Relaxed crystal structures

BaLaCuTe3 (Pnma), relaxed in r2SCAN:
{"group": "Pnma", "cell": {"a": 12.015, "b": 4.546, "c": 14.939}, "sites": [["Ba", "4c", 0.2227, 0.25, 0.0025], ["La", "4c", 0.4825, 0.25, 0.7596], ["Cu", "4c", 0.2631, 0.25, 0.2817], ["Te", "4c", 0.0956, 0.25, 0.3959], ["Te", "4c", 0.2372, 0.25, 0.6799], ["Te", "4c", 0.4459, 0.25, 0.3828]]}

BaLaCuTe3 (Cmcm), relaxed in r2SCAN:
{"group": "Cmcm", "cell": {"a": 4.55, "b": 14.948, "c": 11.957}, "sites": [["Ba", "4c", 0, 0.252, 0.25], ["La", "4a", 0, 0, 0], ["Cu", "4c", 0, 0.5328, 0.25], ["Te", "4c", 0, 0.9301, 0.25], ["Te", "8f", 0, 0.36, 0.5734]]}

Nd2CuTe4 (P21), relaxed in r2SCAN:
{"group": "P2_1", "cell": {"a": 6.439, "b": 8.391, "c": 7.701, "beta": 90.06}, "sites": [["Nd", "2a", 0.0001, 0, 0.2298], ["Nd", "2a", 0.4935, 0.886, 0.7597], ["Cu", "2a", 0.1891, 0.6471, 0.4132], ["Te", "2a", 0.0125, 0.8556, 0.6144], ["Te", "2a", 0.2463, 0.6921, 0.0843], ["Te", "2a", 0.2547, 0.1943, 0.9299], ["Te", "2a", 0.4822, 0.536, 0.617]]}

Cu3VTe2Se2 (Cmm2), relaxed in r2SCAN:
{"group": "Cmm2", "cell": {"a": 8.005, "b": 8.27, "c": 5.734}, "sites": [["Cu", "2a", 0, 0, 0], ["Cu", "4c", 0.25, 0.25, 0.4843], ["V", "2a", 0, 0, 0.4897], ["Te", "4d", 0.2613, 0, 0.7469], ["Se", "4e", 0, 0.2317, 0.2541]]}

NaCuTe (P63/mmc), relaxed in r2SCAN:
{"group": "P6_3/mmc", "cell": {"a": 4.386, "c": 8.604}, "sites": [["Na", "2a", 0, 0, 0], ["Cu", "2c", "1/3", "2/3", 0.25], ["Te", "2d", "1/3", "2/3", 0.75]]}
